Relaxed surfaces of GaZn3Ir4 (Im-3m)

Miller indices refer to the conventional cell with roughly a = 6.0 Å. A slab's termination, or an adsorbate's site, needn't be the most stable one. Unless it was free, the lattice is the bulk crystal's, which may come from another functional.

A (110) slab (3 Ga, 12 Ir and 9 Zn atoms), relaxed in r2SCAN with the first 8 atoms held:
24
Lattice="5.2053 0 0 -1.7351 4.9076 0 0 0 24.9452" pbc="T T F"
Ir 0.868 1.227 11.41
Zn 3.47 1.227 11.41
Zn 0 3.681 11.41
Ir 2.603 3.681 11.41
Zn 0 0 13.535
Ir 2.603 0 13.535
Ir -0.868 2.454 13.535
Ga 1.735 2.454 13.535
Zn 3.336 1.322 7.027
Zn 0.134 3.586 7.027
Ir 0.774 1.094 7.289
Ir 2.697 3.814 7.289
Ir 2.603 0 9.253
Ir -0.868 2.454 9.253
Zn 1.735 2.454 9.285
Ga 0 0 9.388
Zn 3.477 1.222 15.636
Zn -0.006 3.685 15.636
Ir 0.873 1.235 15.66
Ir 2.597 3.673 15.66
Ir 2.603 0 17.698
Ir -0.868 2.454 17.698
Ga 0 0 17.849
Zn 1.735 2.454 17.908

A (211) slab (5 Ga, 20 Ir and 15 Zn atoms), relaxed in r2SCAN:
40
Lattice="5.2053 0 0 0 8.5002 0 0 0 26.5889" pbc="T T F"
Zn 1.634 2.087 7.203
Ir 4.248 2.204 7.465
Zn 5.166 8.44 8.274
Ga 0.066 4.333 8.363
Ir 2.552 0.054 8.498
Ir 2.613 4.176 8.459
Zn 3.648 6.372 9.4
Ir 1.076 6.407 9.473
Ir 0.827 2.112 9.678
Zn 3.433 2.111 9.772
Ir 4.349 4.281 10.835
Ir 4.388 8.444 10.836
Ga 1.756 0.004 10.881
Zn 1.727 4.261 10.855
Zn 0.07 6.36 12.035
Ir 2.672 6.369 12.042
Ir 2.576 2.128 12.121
Zn 5.181 2.117 12.056
Ir 0.868 4.24 13.294
Ga 3.47 4.268 13.294
Ir 0.868 8.493 13.294
Zn 3.47 8.487 13.294
Zn 1.759 2.117 14.533
Ir 4.364 2.128 14.468
Ir 4.268 6.369 14.547
Zn 1.665 6.36 14.554
Ga 5.184 0.004 15.707
Zn 0.008 4.261 15.734
Ir 2.591 4.281 15.754
Ir 2.553 8.444 15.753
Zn 3.508 2.111 16.817
Ir 0.908 2.112 16.911
Ir 0.659 6.407 17.116
Zn 3.292 6.372 17.189
Ir 4.389 0.054 18.091
Ir 4.327 4.176 18.13
Ga 1.669 4.333 18.226
Zn 1.774 8.44 18.314
Ir 2.692 2.204 19.124
Zn 0.101 2.087 19.386

A (321) slab (7 Ga, 28 Ir and 21 Zn atoms), relaxed in r2SCAN with the first 24 atoms held:
56
Lattice="5.2053 0 0 -1.7351 12.9842 0 0 0 24.7615" pbc="T T F"
Zn 1.735 5.101 10.373
Ir 4.338 5.101 10.373
Ir 0.868 11.593 10.373
Zn 3.47 11.593 10.373
Ga 0 2.782 11.176
Ir 2.603 2.782 11.176
Ir -0.868 9.274 11.176
Zn 1.735 9.274 11.176
Ir 0.868 0.464 11.979
Zn 3.47 0.464 11.979
Zn 0 6.956 11.979
Ir 2.603 6.956 11.979
Ir 0.868 4.637 12.782
Zn 3.47 4.637 12.782
Ga 0 11.129 12.782
Ir 2.603 11.129 12.782
Zn 1.735 2.319 13.586
Ir 4.338 2.319 13.586
Ir 0.868 8.811 13.586
Zn 3.47 8.811 13.586
Zn 0 0 14.389
Ir 2.603 0 14.389
Ir -0.868 6.492 14.389
Ga 1.735 6.492 14.389
Zn 1.426 7.878 7.139
Zn -0.157 1.431 7.172
Ir 2.449 1.292 7.41
Ir 4.04 7.806 7.423
Zn 0.053 5.48 7.873
Ga 1.767 11.999 7.915
Ir 2.621 5.669 8.04
Ir -0.882 12.135 8.013
Zn 3.639 3.333 8.557
Zn 0.086 9.801 8.625
Ir 2.698 9.751 8.627
Ir 1.056 3.246 8.664
Ir 4.301 0.97 9.615
Ir 0.818 7.447 9.595
Zn 1.685 0.917 9.685
Ga 3.415 7.422 9.708
Zn 0.061 4.157 15.071
Ir -0.805 10.651 15.142
Zn 1.807 10.661 15.1
Ir 2.657 4.15 15.161
Ir 0.789 1.847 16.111
Ga 3.389 1.804 16.103
Zn -0.134 8.27 16.148
Ir 2.464 8.326 16.091
Ir 0.872 5.94 16.706
Ir 2.587 12.476 16.732
Zn 3.454 6.089 16.907
Zn -0.036 12.59 16.905
Ir 4.547 3.768 17.359
Ir 0.974 10.263 17.373
Ga 3.593 10.221 17.537
Zn 1.947 3.734 17.612

A (310) slab (6 Ga, 24 Ir and 18 Zn atoms), relaxed in r2SCAN with the first 16 atoms held:
48
Lattice="6.0105 0 0 -3.0053 9.5035 0 0 0 24.7738" pbc="T T F"
Ir 1.503 1.901 10.961
Ir 4.508 1.901 10.961
Zn 0 6.652 10.961
Zn 3.005 6.652 10.961
Zn 0 0 11.912
Ga 3.005 0 11.912
Ir -1.503 4.752 11.912
Ir 1.503 4.752 11.912
Zn 0 2.851 12.862
Zn 3.005 2.851 12.862
Ir -1.503 7.603 12.862
Ir 1.503 7.603 12.862
Ir 1.503 0.95 13.812
Ir 4.508 0.95 13.812
Zn 0 5.702 13.812
Ga 3.005 5.702 13.812
Zn 3.005 4.504 7.317
Zn 0 4.609 7.267
Ir 1.484 0.07 7.375
Ir 4.527 0.07 7.375
Zn 0 7.592 7.926
Ga 3.005 7.633 8.011
Ir 1.446 2.717 8.132
Ir 4.564 2.717 8.132
Ir -1.509 5.779 8.961
Ir 1.509 5.779 8.961
Zn 3.005 0.949 9.14
Zn 0 0.891 9.203
Ga 0 3.834 9.974
Zn 3.005 3.821 9.958
Ir -1.483 8.493 10.014
Ir 1.483 8.493 10.014
Ir 1.512 3.872 14.775
Ir 4.498 3.872 14.775
Zn 0 8.536 14.801
Zn 3.005 8.535 14.808
Ga 0 1.935 15.555
Zn 3.005 1.929 15.625
Ir -1.519 6.577 15.805
Ir 1.519 6.577 15.805
Ir 1.482 0.137 16.689
Ir 4.529 0.137 16.689
Zn 0 4.789 16.821
Zn 3.005 4.697 16.874
Ir 1.414 2.735 17.398
Ir 4.597 2.735 17.398
Ga 0 7.831 17.379
Zn 3.005 7.767 17.488
